Relaxed surfaces of TiV3O9 (P21/c)

Miller indices refer to the conventional cell with roughly a = 8.6 Å, b = 10.2 Å, c = 7.7 Å, beta = 90.2°. A slab's termination, or an adsorbate's site, needn't be the most stable one. Unless it was free, the lattice is the bulk crystal's, which may come from another functional.

A (110) slab with H added as an adsorbate (HO72Ti8V24, net moment 9 μB), relaxed in r2SCAN+U with the first 30 atoms held:
105
Lattice="7.6248 0 0 0.0007 13.4013 0 0 0 26.2976" pbc="T T F"
O 0.005 6.054 6.05
O 3.791 12.726 6.068
O 5.985 3.909 6.225
O 5.479 10.571 6.187
O 2.187 10.544 6.346
O 5.988 1.051 6.434
O 1.611 3.904 6.382
O 3.833 5.579 6.351
O 5.43 7.719 6.389
O 7.622 12.309 6.351
V 5.445 5.765 6.51
Ti 5.918 12.493 6.532
O 1.646 1.02 6.613
V 1.521 5.818 6.593
O 2.181 7.664 6.571
Ti 2.185 12.517 6.621
V 5.577 2.54 7.148
V 5.86 9.197 7.093
V 1.713 9.17 7.21
O 7.599 9.156 7.235
V 2.096 2.527 7.263
O 3.837 2.553 7.275
O 5.89 5.655 8.319
O 5.54 12.345 8.377
O 1.36 5.693 8.455
O 2.413 12.37 8.503
O 6.116 2.694 8.741
O 5.299 9.375 8.694
O 2.171 9.337 8.835
O 1.655 2.664 8.883
V 5.459 5.842 9.937
O 3.723 5.93 9.873
V 1.989 5.861 10.019
V 5.96 12.592 9.991
O 0.069 12.707 9.964
V 1.803 12.606 10.061
O 5.422 0.671 10.484
O 3.84 2.853 10.488
O 6 7.305 10.493
O 7.602 9.545 10.471
Ti 5.452 9.222 10.6
O 2.322 0.645 10.675
V 6.061 2.537 10.654
V 2.259 2.606 10.705
O 1.494 7.281 10.719
Ti 1.642 9.259 10.685
O 0.004 2.269 10.943
O 3.802 8.983 10.939
O 6.005 4.534 10.976
O 5.431 11.281 11.032
O 1.694 4.515 11.084
O 2.106 11.265 11.134
O 2.197 2.516 12.749
O 5.506 2.538 12.654
O 5.924 9.308 12.705
O 1.617 9.323 12.806
O 3.825 4.808 12.866
O 7.621 11.553 12.892
Ti 5.986 4.555 13.115
O 6.146 6.492 13.123
V 5.373 11.196 13.069
V 1.576 11.27 13.102
O 5.321 13.171 13.1
Ti 2.165 4.596 13.192
O 0.021 4.222 13.313
O 3.789 10.979 13.299
O 2.209 13.147 13.281
O 1.61 6.425 13.378
V 5.824 1.21 13.723
O 7.56 1.109 13.828
V 1.668 1.219 13.785
V 5.604 7.94 13.768
V 2.128 7.957 13.845
O 3.914 7.856 13.893
O 5.93 11.155 14.938
O 5.479 4.395 14.974
O 2.328 4.357 15.119
O 1.578 11.152 15.073
O 5.226 1.416 15.305
O 2.106 1.457 15.41
O 6.214 8.134 15.364
O 1.832 8.186 15.563
V 5.928 4.594 16.585
O 0.051 4.668 16.592
V 2.101 11.263 16.642
V 5.576 11.256 16.569
V 1.784 4.58 16.695
O 3.804 11.087 16.689
Ti 1.75 1.349 17.239
Ti 5.447 1.289 17.17
O 5.411 6.086 17.193
V 6.036 7.94 17.186
O 5.986 12.767 17.202
V 2.269 7.921 17.28
O 1.688 12.725 17.309
O 0.041 1.457 17.445
O 2.296 6.051 17.393
O 6.227 9.939 17.429
O 5.469 3.22 17.478
O 3.886 8.253 17.53
O 2.168 3.215 17.625
O 3.835 1.05 17.718
H 0.499 9.801 17.74
O 1.478 9.858 17.665
O 7.545 7.68 17.768

A (110) slab with H added as an adsorbate (HO72Ti8V24, net moment 9 μB), relaxed in r2SCAN+U with the first 30 atoms held:
105
Lattice="7.6248 0 0 0.0007 13.4013 0 0 0 26.2976" pbc="T T F"
O 0.005 6.054 6.05
O 3.791 12.726 6.068
O 5.985 3.909 6.225
O 5.479 10.571 6.187
O 2.187 10.544 6.346
O 5.988 1.051 6.434
O 1.611 3.904 6.382
O 3.833 5.579 6.351
O 5.43 7.719 6.389
O 7.622 12.309 6.351
V 5.445 5.765 6.51
Ti 5.918 12.493 6.532
O 1.646 1.02 6.613
V 1.521 5.818 6.593
O 2.181 7.664 6.571
Ti 2.185 12.517 6.621
V 5.577 2.54 7.148
V 5.86 9.197 7.093
V 1.713 9.17 7.21
O 7.599 9.156 7.235
V 2.096 2.527 7.263
O 3.837 2.553 7.275
O 5.89 5.655 8.319
O 5.54 12.345 8.377
O 1.36 5.693 8.455
O 2.413 12.37 8.503
O 6.116 2.694 8.741
O 5.299 9.375 8.694
O 2.171 9.337 8.835
O 1.655 2.664 8.883
O 3.725 5.935 9.871
V 5.462 5.85 9.935
V 1.991 5.862 10.017
V 5.967 12.594 9.991
O 0.076 12.698 9.957
V 1.81 12.598 10.069
O 5.436 0.675 10.495
O 3.838 2.853 10.495
O 6.004 7.317 10.48
O 7.609 9.538 10.484
Ti 5.456 9.235 10.592
O 2.318 0.642 10.687
V 6.064 2.544 10.657
V 2.257 2.604 10.712
O 1.498 7.284 10.712
Ti 1.653 9.263 10.678
O 0.009 2.283 10.948
O 3.81 8.983 10.95
O 6.008 4.546 10.976
O 5.438 11.283 11.026
O 1.695 4.521 11.087
O 2.112 11.253 11.132
O 5.515 2.57 12.657
O 5.94 9.304 12.713
O 2.206 2.544 12.768
O 3.821 4.852 12.85
O 1.624 9.273 12.834
O 7.621 11.543 12.862
Ti 5.989 4.559 13.117
O 6.146 6.535 13.078
V 5.37 11.216 13.093
V 1.57 11.277 13.145
O 5.317 13.181 13.117
Ti 2.176 4.592 13.195
O 0.033 4.279 13.312
O 3.781 10.976 13.268
O 2.194 13.158 13.299
O 1.625 6.508 13.354
V 5.825 1.227 13.727
O 7.562 1.137 13.832
V 1.671 1.235 13.811
V 5.647 7.955 13.77
O 3.911 7.881 13.912
V 2.177 7.979 13.881
O 5.905 11.145 14.925
O 5.478 4.486 14.957
O 1.564 11.159 15.041
O 2.347 4.41 15.106
O 5.233 1.46 15.293
O 6.277 8.105 15.337
O 2.093 1.47 15.431
O 1.792 8.181 15.515
O 0.069 4.717 16.572
V 5.941 4.661 16.582
V 5.536 11.265 16.572
V 1.797 4.613 16.697
O 3.843 11.103 16.723
V 2.055 11.366 16.654
Ti 5.489 1.302 17.177
O 5.435 6.149 17.226
V 6.138 7.985 17.197
O 5.989 12.796 17.173
Ti 1.731 1.338 17.286
V 2.275 7.953 17.303
O 5.49 3.295 17.45
O 2.3 6.089 17.417
O 6.235 9.904 17.413
O 0.023 1.523 17.467
O 3.864 8.287 17.478
O 1.74 12.843 17.466
O 2.177 3.268 17.624
O 0.022 7.671 17.737
O 1.539 9.827 17.662
O 3.896 1.138 17.759
H 0.565 9.797 17.754

A (110) slab with H added as an adsorbate (HO72Ti8V24, net moment 9 μB), relaxed in r2SCAN+U with the first 30 atoms held:
105
Lattice="7.6248 0 0 0.0007 13.4013 0 0 0 26.2976" pbc="T T F"
O 0.005 6.054 6.05
O 3.791 12.726 6.068
O 5.985 3.909 6.225
O 5.479 10.571 6.187
O 2.187 10.544 6.346
O 5.988 1.051 6.434
O 1.611 3.904 6.382
O 3.833 5.579 6.351
O 5.43 7.719 6.389
O 7.622 12.309 6.351
V 5.445 5.765 6.51
Ti 5.918 12.493 6.532
O 1.646 1.02 6.613
V 1.521 5.818 6.593
O 2.181 7.664 6.571
Ti 2.185 12.517 6.621
V 5.577 2.54 7.148
V 5.86 9.197 7.093
V 1.713 9.17 7.21
O 7.599 9.156 7.235
V 2.096 2.527 7.263
O 3.837 2.553 7.275
O 5.89 5.655 8.319
O 5.54 12.345 8.377
O 1.36 5.693 8.455
O 2.413 12.37 8.503
O 6.116 2.694 8.741
O 5.299 9.375 8.694
O 2.171 9.337 8.835
O 1.655 2.664 8.883
V 5.457 5.844 9.937
O 3.721 5.93 9.876
V 1.985 5.86 10.02
V 5.96 12.595 9.99
O 0.069 12.713 9.96
V 1.803 12.607 10.06
O 5.421 0.674 10.489
O 3.84 2.854 10.498
O 5.996 7.306 10.494
O 7.595 9.548 10.464
Ti 5.449 9.227 10.601
O 2.324 0.647 10.674
V 6.058 2.538 10.653
V 2.257 2.605 10.705
O 1.488 7.282 10.709
Ti 1.635 9.264 10.681
O 0.001 2.272 10.946
O 3.799 8.983 10.94
O 5.995 4.536 10.984
O 5.426 11.288 11.029
O 1.689 4.512 11.087
O 2.106 11.266 11.126
O 5.516 2.53 12.668
O 5.916 9.322 12.707
O 2.192 2.503 12.756
O 1.601 9.325 12.789
O 3.81 4.787 12.887
O 7.605 11.565 12.861
Ti 5.97 4.578 13.122
O 6.133 6.498 13.13
V 5.379 11.204 13.071
V 1.553 11.26 13.103
O 5.356 13.195 13.128
Ti 2.14 4.611 13.2
O 0.002 4.22 13.323
O 1.597 6.423 13.331
O 3.79 11.01 13.292
O 2.194 13.153 13.272
V 5.862 1.229 13.743
V 1.705 1.22 13.809
V 2.116 7.956 13.827
V 5.59 7.955 13.774
O 7.594 1.142 13.913
O 3.896 7.88 13.886
O 5.945 11.163 14.936
O 5.45 4.43 14.986
O 1.519 11.115 15.042
O 2.265 4.387 15.139
O 5.252 1.44 15.345
O 2.247 1.434 15.432
O 6.183 8.148 15.367
O 1.754 8.141 15.518
V 5.506 11.33 16.541
V 5.861 4.611 16.607
V 2.02 11.305 16.629
O 3.76 11.411 16.552
V 1.731 4.584 16.723
O 7.605 4.562 16.666
Ti 2.034 1.247 17.24
Ti 5.515 1.277 17.157
O 5.407 6.111 17.217
V 5.995 8.011 17.201
O 6.03 12.853 17.196
V 2.165 8.04 17.266
O 1.509 12.829 17.312
O 2.161 6.063 17.398
O 5.95 9.967 17.416
O 5.391 3.212 17.492
O 3.803 8.213 17.487
O 1.65 9.943 17.541
O 7.539 1.624 17.579
O 2.095 3.168 17.636
O 3.779 1.024 17.733
H 7.557 2.569 17.786
O 7.516 7.796 17.756

A (110) slab with H added as an adsorbate (HO72Ti8V24, net moment 9 μB), relaxed in r2SCAN+U with the first 30 atoms held:
105
Lattice="7.6248 0 0 0.0007 13.4013 0 0 0 26.2976" pbc="T T F"
O 0.005 6.054 6.05
O 3.791 12.726 6.068
O 5.985 3.909 6.225
O 5.479 10.571 6.187
O 2.187 10.544 6.346
O 5.988 1.051 6.434
O 1.611 3.904 6.382
O 3.833 5.579 6.351
O 5.43 7.719 6.389
O 7.622 12.309 6.351
V 5.445 5.765 6.51
Ti 5.918 12.493 6.532
O 1.646 1.02 6.613
V 1.521 5.818 6.593
O 2.181 7.664 6.571
Ti 2.185 12.517 6.621
V 5.577 2.54 7.148
V 5.86 9.197 7.093
V 1.713 9.17 7.21
O 7.599 9.156 7.235
V 2.096 2.527 7.263
O 3.837 2.553 7.275
O 5.89 5.655 8.319
O 5.54 12.345 8.377
O 1.36 5.693 8.455
O 2.413 12.37 8.503
O 6.116 2.694 8.741
O 5.299 9.375 8.694
O 2.171 9.337 8.835
O 1.655 2.664 8.883
V 5.458 5.849 9.935
O 3.722 5.946 9.869
V 1.988 5.865 10.016
V 5.964 12.59 9.993
O 0.072 12.695 9.963
V 1.808 12.601 10.067
O 5.431 0.67 10.492
O 3.836 2.851 10.496
O 6.009 7.312 10.491
O 7.607 9.547 10.484
Ti 5.46 9.223 10.592
O 2.314 0.646 10.681
V 6.054 2.543 10.658
V 2.253 2.61 10.71
O 1.488 7.291 10.701
Ti 1.651 9.263 10.674
O 7.623 2.281 10.947
O 5.983 4.541 10.973
O 3.813 8.98 10.951
O 5.437 11.278 11.036
O 1.69 4.523 11.078
O 2.12 11.26 11.135
O 5.504 2.555 12.668
O 5.938 9.296 12.73
O 2.188 2.542 12.756
O 1.631 9.284 12.816
O 3.801 4.839 12.881
O 7.623 11.535 12.857
Ti 5.955 4.551 13.132
O 6.125 6.537 13.113
V 5.383 11.211 13.086
V 1.573 11.283 13.134
O 5.329 13.173 13.114
Ti 2.142 4.593 13.211
O 0.007 4.281 13.282
O 1.616 6.522 13.311
O 3.8 10.972 13.302
O 2.197 13.15 13.285
V 5.825 1.219 13.737
O 7.561 1.134 13.85
V 1.671 1.23 13.798
V 5.639 7.958 13.803
O 3.904 7.891 13.945
V 2.167 7.981 13.862
O 5.973 11.154 14.929
O 5.475 4.454 14.968
O 1.539 11.141 15.048
O 2.205 4.431 15.096
O 5.226 1.438 15.306
O 2.127 1.47 15.402
O 6.262 8.113 15.378
O 1.725 8.185 15.476
V 5.539 11.29 16.546
V 5.876 4.552 16.622
O 3.811 11.23 16.569
V 1.722 4.667 16.724
O 0.029 4.893 16.75
V 2.054 11.288 16.651
Ti 1.733 1.347 17.249
Ti 5.448 1.277 17.191
V 6.178 8.085 17.242
O 6.002 12.775 17.2
O 5.31 6.242 17.317
V 2.171 8.084 17.281
O 0.028 1.477 17.409
O 2.407 6.127 17.35
H 4.337 6.299 17.413
O 1.663 12.77 17.359
O 3.772 8.349 17.482
O 6.088 9.924 17.453
O 5.54 3.176 17.561
O 2.125 3.265 17.593
O 1.593 9.935 17.569
O 3.832 1.076 17.73
O 0.058 7.712 17.758

A (110) slab with H added as an adsorbate (HO72Ti8V24, net moment 9 μB), relaxed in r2SCAN+U with the first 30 atoms held:
105
Lattice="7.6248 0 0 0.0007 13.4013 0 0 0 26.2976" pbc="T T F"
O 0.005 6.054 6.05
O 3.791 12.726 6.068
O 5.985 3.909 6.225
O 5.479 10.571 6.187
O 2.187 10.544 6.346
O 5.988 1.051 6.434
O 1.611 3.904 6.382
O 3.833 5.579 6.351
O 5.43 7.719 6.389
O 7.622 12.309 6.351
V 5.445 5.765 6.51
Ti 5.918 12.493 6.532
O 1.646 1.02 6.613
V 1.521 5.818 6.593
O 2.181 7.664 6.571
Ti 2.185 12.517 6.621
V 5.577 2.54 7.148
V 5.86 9.197 7.093
V 1.713 9.17 7.21
O 7.599 9.156 7.235
V 2.096 2.527 7.263
O 3.837 2.553 7.275
O 5.89 5.655 8.319
O 5.54 12.345 8.377
O 1.36 5.693 8.455
O 2.413 12.37 8.503
O 6.116 2.694 8.741
O 5.299 9.375 8.694
O 2.171 9.337 8.835
O 1.655 2.664 8.883
O 3.724 5.95 9.877
V 5.46 5.854 9.935
V 1.989 5.869 10.015
V 5.962 12.591 9.993
O 0.071 12.704 9.961
V 1.806 12.605 10.063
O 5.428 0.672 10.494
O 3.838 2.861 10.489
O 6.011 7.311 10.491
O 7.606 9.548 10.48
Ti 5.458 9.231 10.601
O 2.324 0.65 10.671
V 6.053 2.54 10.657
V 2.257 2.606 10.705
O 1.485 7.288 10.698
Ti 1.649 9.269 10.678
O 7.622 2.283 10.945
O 3.812 8.978 10.947
O 5.989 4.547 10.989
O 5.435 11.28 11.032
O 1.689 4.524 11.083
O 2.12 11.261 11.124
O 2.182 2.538 12.742
O 5.494 2.557 12.659
O 5.936 9.305 12.736
O 1.627 9.288 12.804
O 7.616 11.543 12.844
O 3.81 4.817 12.904
Ti 5.951 4.577 13.104
O 6.104 6.508 13.146
V 5.382 11.201 13.094
V 1.567 11.287 13.117
O 5.328 13.174 13.124
Ti 2.137 4.597 13.176
O 7.608 4.261 13.301
O 1.621 6.494 13.315
O 3.793 10.985 13.289
O 2.187 13.165 13.257
V 5.82 1.225 13.726
O 7.556 1.145 13.847
V 1.665 1.233 13.791
V 5.633 7.966 13.826
V 2.157 7.979 13.86
O 3.884 7.908 13.957
O 5.958 11.115 14.936
O 5.46 4.482 15.038
O 1.545 11.199 15.023
O 2.175 4.323 15.063
O 5.212 1.464 15.293
O 2.117 1.449 15.408
O 6.215 8.098 15.391
O 1.668 8.189 15.445
V 5.886 4.668 16.635
O 3.799 11.169 16.591
V 2.047 11.317 16.631
V 5.53 11.255 16.558
V 1.73 4.6 16.677
O 7.582 4.867 16.702
Ti 5.464 1.247 17.153
Ti 1.702 1.323 17.242
O 2.376 6.025 17.243
O 5.972 12.789 17.169
V 1.961 8.089 17.318
V 6.281 8.072 17.326
O 7.611 1.526 17.389
O 5.466 3.295 17.445
O 5.263 6.255 17.381
O 1.667 12.812 17.376
O 6.097 9.942 17.489
O 1.488 10.006 17.494
O 2.124 3.25 17.607
H 4.303 6.378 17.551
O 3.859 1.125 17.725
O 3.482 8.26 17.868
O 0.232 7.697 17.991

A (110) slab with H added as an adsorbate (HO72Ti8V24, net moment 9 μB), relaxed in r2SCAN+U with the first 30 atoms held:
105
Lattice="7.6248 0 0 0.0007 13.4013 0 0 0 26.2976" pbc="T T F"
O 0.005 6.054 6.05
O 3.791 12.726 6.068
O 5.985 3.909 6.225
O 5.479 10.571 6.187
O 2.187 10.544 6.346
O 5.988 1.051 6.434
O 1.611 3.904 6.382
O 3.833 5.579 6.351
O 5.43 7.719 6.389
O 7.622 12.309 6.351
V 5.445 5.765 6.51
Ti 5.918 12.493 6.532
O 1.646 1.02 6.613
V 1.521 5.818 6.593
O 2.181 7.664 6.571
Ti 2.185 12.517 6.621
V 5.577 2.54 7.148
V 5.86 9.197 7.093
V 1.713 9.17 7.21
O 7.599 9.156 7.235
V 2.096 2.527 7.263
O 3.837 2.553 7.275
O 5.89 5.655 8.319
O 5.54 12.345 8.377
O 1.36 5.693 8.455
O 2.413 12.37 8.503
O 6.116 2.694 8.741
O 5.299 9.375 8.694
O 2.171 9.337 8.835
O 1.655 2.664 8.883
O 3.726 5.942 9.875
V 5.463 5.851 9.935
V 1.992 5.862 10.015
V 5.961 12.58 9.998
O 0.073 12.677 9.966
V 1.808 12.592 10.07
O 5.447 0.666 10.501
O 3.845 2.851 10.475
O 6.01 7.314 10.486
O 7.604 9.542 10.48
Ti 5.455 9.227 10.593
O 2.31 0.639 10.685
V 6.066 2.548 10.657
V 2.265 2.608 10.707
O 1.486 7.283 10.698
Ti 1.648 9.258 10.674
O 0.011 2.284 10.938
O 3.808 8.974 10.946
O 6.008 4.55 10.978
O 5.43 11.271 11.043
O 1.694 4.521 11.083
O 2.107 11.247 11.143
O 5.521 2.59 12.642
O 2.214 2.557 12.739
O 5.935 9.273 12.727
O 1.62 9.245 12.814
O 3.81 4.845 12.873
O 7.61 11.484 12.897
Ti 5.973 4.531 13.114
O 6.127 6.517 13.106
V 5.362 11.193 13.11
V 1.566 11.252 13.144
O 5.318 13.11 13.109
Ti 2.161 4.569 13.184
O 0.014 4.27 13.325
O 1.602 6.483 13.306
O 3.784 10.91 13.324
O 2.211 13.074 13.269
V 1.695 1.187 13.734
V 5.861 1.19 13.657
O 7.603 1.119 13.786
V 5.619 7.936 13.785
V 2.148 7.945 13.858
O 3.883 7.851 13.922
O 5.44 4.44 14.977
O 5.917 11.155 14.984
O 2.269 4.406 15.113
O 1.521 11.106 15.081
O 2.128 1.399 15.432
O 5.368 1.381 15.362
O 6.225 8.104 15.363
O 1.705 8.14 15.477
V 5.859 4.589 16.602
O 7.599 4.563 16.615
V 5.493 11.263 16.601
V 1.72 4.561 16.704
V 1.999 11.256 16.682
O 3.746 11.288 16.651
Ti 5.704 1.312 17.102
Ti 1.755 1.301 17.173
O 5.403 6.102 17.221
V 6.061 7.955 17.214
O 7.553 1.498 17.307
V 2.118 8.011 17.285
O 5.923 12.756 17.321
O 2.141 6.045 17.39
O 1.587 12.76 17.409
O 5.337 3.204 17.464
O 3.729 8.19 17.475
O 5.962 9.865 17.451
O 2.147 3.168 17.601
O 1.581 9.876 17.577
O 3.771 0.931 17.809
O 7.58 7.714 17.756
H 3.769 13.38 17.977

A (110) slab with H added as an adsorbate (HO72Ti8V24, net moment 9 μB), relaxed in r2SCAN+U with the first 30 atoms held:
105
Lattice="7.6248 0 0 0.0007 13.4013 0 0 0 26.2976" pbc="T T F"
O 0.005 6.054 6.05
O 3.791 12.726 6.068
O 5.985 3.909 6.225
O 5.479 10.571 6.187
O 2.187 10.544 6.346
O 5.988 1.051 6.434
O 1.611 3.904 6.382
O 3.833 5.579 6.351
O 5.43 7.719 6.389
O 7.622 12.309 6.351
V 5.445 5.765 6.51
Ti 5.918 12.493 6.532
O 1.646 1.02 6.613
V 1.521 5.818 6.593
O 2.181 7.664 6.571
Ti 2.185 12.517 6.621
V 5.577 2.54 7.148
V 5.86 9.197 7.093
V 1.713 9.17 7.21
O 7.599 9.156 7.235
V 2.096 2.527 7.263
O 3.837 2.553 7.275
O 5.89 5.655 8.319
O 5.54 12.345 8.377
O 1.36 5.693 8.455
O 2.413 12.37 8.503
O 6.116 2.694 8.741
O 5.299 9.375 8.694
O 2.171 9.337 8.835
O 1.655 2.664 8.883
V 5.461 5.85 9.935
O 3.725 5.948 9.875
V 1.99 5.867 10.014
V 5.964 12.591 9.993
O 0.073 12.704 9.969
V 1.809 12.605 10.066
O 5.426 0.667 10.492
O 3.849 2.857 10.481
O 6.008 7.312 10.487
O 7.603 9.545 10.48
Ti 5.454 9.228 10.589
O 2.329 0.644 10.673
V 6.051 2.54 10.661
V 2.265 2.61 10.723
O 1.483 7.287 10.698
Ti 1.647 9.262 10.672
O 7.621 2.279 10.941
O 3.809 8.975 10.944
O 5.999 4.547 10.985
O 5.433 11.277 11.036
O 1.69 4.528 11.084
O 2.112 11.252 11.135
O 2.199 2.553 12.722
O 5.524 2.557 12.671
O 5.927 9.287 12.72
O 1.632 9.256 12.809
O 3.811 4.834 12.869
O 7.606 11.487 12.871
Ti 5.963 4.532 13.099
O 6.114 6.523 13.117
V 5.392 11.221 13.079
V 1.572 11.291 13.108
O 5.397 13.169 13.12
Ti 2.162 4.533 13.164
O 2.186 13.104 13.249
O 0.002 4.281 13.327
O 1.618 6.481 13.311
O 3.811 10.968 13.306
V 1.713 1.201 13.843
V 5.867 1.223 13.767
V 5.615 7.953 13.784
O 7.563 1.199 13.946
O 3.884 7.873 13.938
V 2.146 7.951 13.85
O 5.427 4.451 14.976
O 5.931 11.178 14.968
O 2.269 4.394 15.116
O 1.527 11.157 15.06
O 5.223 1.424 15.373
O 6.23 8.142 15.358
O 2.197 1.456 15.515
O 1.689 8.169 15.467
V 5.851 4.634 16.59
O 7.593 4.592 16.613
V 5.494 11.324 16.57
O 3.751 11.382 16.595
V 1.717 4.597 16.696
V 2.005 11.319 16.653
Ti 5.483 1.283 17.173
O 5.404 6.153 17.208
V 6.052 8.006 17.204
O 6.003 12.839 17.234
Ti 1.998 1.269 17.273
V 2.12 8.054 17.265
O 2.133 6.092 17.368
O 5.942 9.928 17.429
O 1.506 12.818 17.364
O 5.393 3.244 17.481
O 3.732 8.233 17.461
O 1.601 9.934 17.541
O 7.524 1.625 17.641
O 2.07 3.222 17.65
O 3.77 1.062 17.775
O 7.568 7.782 17.76
H 7.532 2.565 17.866

A (110) slab with H added as an adsorbate (HO72Ti8V24, net moment 9 μB), relaxed in r2SCAN+U with the first 30 atoms held:
105
Lattice="7.6248 0 0 0.0007 13.4013 0 0 0 26.2976" pbc="T T F"
O 0.005 6.054 6.05
O 3.791 12.726 6.068
O 5.985 3.909 6.225
O 5.479 10.571 6.187
O 2.187 10.544 6.346
O 5.988 1.051 6.434
O 1.611 3.904 6.382
O 3.833 5.579 6.351
O 5.43 7.719 6.389
O 7.622 12.309 6.351
V 5.445 5.765 6.51
Ti 5.918 12.493 6.532
O 1.646 1.02 6.613
V 1.521 5.818 6.593
O 2.181 7.664 6.571
Ti 2.185 12.517 6.621
V 5.577 2.54 7.148
V 5.86 9.197 7.093
V 1.713 9.17 7.21
O 7.599 9.156 7.235
V 2.096 2.527 7.263
O 3.837 2.553 7.275
O 5.89 5.655 8.319
O 5.54 12.345 8.377
O 1.36 5.693 8.455
O 2.413 12.37 8.503
O 6.116 2.694 8.741
O 5.299 9.375 8.694
O 2.171 9.337 8.835
O 1.655 2.664 8.883
V 5.458 5.844 9.937
O 3.721 5.929 9.877
V 1.986 5.86 10.021
V 5.961 12.589 9.992
O 0.07 12.701 9.962
V 1.804 12.602 10.062
O 5.429 0.671 10.488
O 3.844 2.854 10.485
O 5.996 7.307 10.495
O 7.597 9.547 10.469
V 6.06 2.541 10.649
Ti 5.449 9.227 10.602
O 2.319 0.645 10.674
V 2.262 2.606 10.699
O 1.491 7.283 10.711
Ti 1.638 9.265 10.682
O 0.003 2.276 10.942
O 3.8 8.982 10.941
O 5.998 4.538 10.984
O 5.428 11.283 11.036
O 1.694 4.512 11.088
O 2.109 11.262 11.131
O 2.209 2.501 12.744
O 5.506 2.531 12.653
O 5.921 9.312 12.716
O 1.602 9.323 12.799
O 3.814 4.783 12.899
O 7.611 11.567 12.869
Ti 5.972 4.57 13.124
O 6.139 6.491 13.128
V 5.38 11.197 13.084
V 1.558 11.256 13.117
O 5.306 13.186 13.107
Ti 2.143 4.603 13.204
O 0.001 4.203 13.327
O 1.594 6.412 13.334
O 3.796 10.977 13.309
O 2.238 13.136 13.266
V 5.863 1.21 13.698
O 7.594 1.081 13.786
V 1.701 1.201 13.767
V 2.115 7.946 13.826
V 5.59 7.943 13.775
O 3.897 7.862 13.887
O 5.459 4.427 14.996
O 5.95 11.202 14.952
O 2.258 4.38 15.144
O 1.506 11.143 15.063
O 5.326 1.43 15.324
O 2.155 1.433 15.413
O 6.188 8.132 15.367
O 1.759 8.129 15.52
V 5.867 4.588 16.618
O 3.757 11.339 16.581
V 5.504 11.307 16.564
V 1.728 4.565 16.731
O 7.606 4.563 16.662
V 2.013 11.281 16.656
Ti 5.704 1.341 17.114
Ti 1.755 1.317 17.19
O 5.401 6.084 17.218
V 5.998 7.988 17.2
O 7.552 1.517 17.279
V 2.17 8.021 17.265
O 5.922 12.815 17.299
O 2.167 6.043 17.398
O 5.968 9.936 17.423
O 1.605 12.798 17.401
O 5.335 3.181 17.485
O 3.806 8.195 17.487
O 2.149 3.144 17.63
O 1.632 9.909 17.557
O 3.782 0.942 17.799
O 7.514 7.759 17.758
H 3.788 13.395 17.983

A (110) slab with H added as an adsorbate (HO72Ti8V24, net moment 9 μB), relaxed in r2SCAN+U with the first 30 atoms held:
105
Lattice="7.6248 0 0 0.0007 13.4013 0 0 0 26.2976" pbc="T T F"
O 0.005 6.054 6.05
O 3.791 12.726 6.068
O 5.985 3.909 6.225
O 5.479 10.571 6.187
O 2.187 10.544 6.346
O 5.988 1.051 6.434
O 1.611 3.904 6.382
O 3.833 5.579 6.351
O 5.43 7.719 6.389
O 7.622 12.309 6.351
V 5.445 5.765 6.51
Ti 5.918 12.493 6.532
O 1.646 1.02 6.613
V 1.521 5.818 6.593
O 2.181 7.664 6.571
Ti 2.185 12.517 6.621
V 5.577 2.54 7.148
V 5.86 9.197 7.093
V 1.713 9.17 7.21
O 7.599 9.156 7.235
V 2.096 2.527 7.263
O 3.837 2.553 7.275
O 5.89 5.655 8.319
O 5.54 12.345 8.377
O 1.36 5.693 8.455
O 2.413 12.37 8.503
O 6.116 2.694 8.741
O 5.299 9.375 8.694
O 2.171 9.337 8.835
O 1.655 2.664 8.883
V 5.464 5.846 9.936
O 3.729 5.942 9.872
V 1.994 5.865 10.013
V 5.965 12.574 9.996
O 0.076 12.661 9.967
V 1.811 12.59 10.072
O 5.451 0.659 10.502
O 3.854 2.844 10.469
O 6.012 7.308 10.488
O 7.604 9.541 10.48
Ti 5.457 9.221 10.592
O 2.289 0.643 10.703
V 6.064 2.541 10.654
V 2.271 2.614 10.706
O 1.488 7.285 10.7
Ti 1.648 9.258 10.673
O 0.01 2.287 10.938
O 3.811 8.97 10.947
O 6.001 4.54 10.982
O 5.431 11.268 11.044
O 1.695 4.524 11.077
O 2.111 11.244 11.14
O 2.22 2.579 12.726
O 5.524 2.55 12.656
O 5.94 9.27 12.726
O 1.62 9.242 12.816
O 3.816 4.842 12.875
O 7.607 11.493 12.885
Ti 5.969 4.523 13.112
O 6.127 6.507 13.109
V 1.559 11.244 13.15
V 5.377 11.193 13.106
O 5.307 13.136 13.125
Ti 2.164 4.564 13.186
O 0.011 4.262 13.321
O 1.6 6.481 13.306
O 3.806 10.896 13.33
O 2.267 13.023 13.281
V 1.746 1.157 13.686
V 5.898 1.181 13.686
O 7.581 1.066 13.759
V 5.62 7.932 13.782
O 3.884 7.849 13.921
V 2.149 7.94 13.859
O 5.434 4.436 14.972
O 5.939 11.17 14.977
O 2.268 4.403 15.113
O 1.483 11.102 15.085
O 5.367 1.397 15.343
O 6.224 8.106 15.359
O 2.071 1.376 15.451
O 1.705 8.131 15.479
V 5.85 4.589 16.597
O 7.589 4.557 16.608
O 3.737 11.258 16.595
V 5.482 11.264 16.586
V 1.71 4.554 16.703
V 1.991 11.244 16.678
Ti 5.699 1.32 17.115
Ti 1.744 1.285 17.165
O 5.397 6.103 17.215
V 6.052 7.958 17.21
O 7.513 1.484 17.339
V 2.123 7.999 17.285
O 5.888 12.758 17.317
O 2.129 6.039 17.397
O 5.952 9.869 17.444
O 1.59 12.738 17.424
O 5.321 3.206 17.459
O 3.735 8.181 17.47
O 2.124 3.163 17.6
O 1.585 9.862 17.579
O 3.768 0.946 17.813
O 7.567 7.716 17.758
H 3.771 0.014 18.066
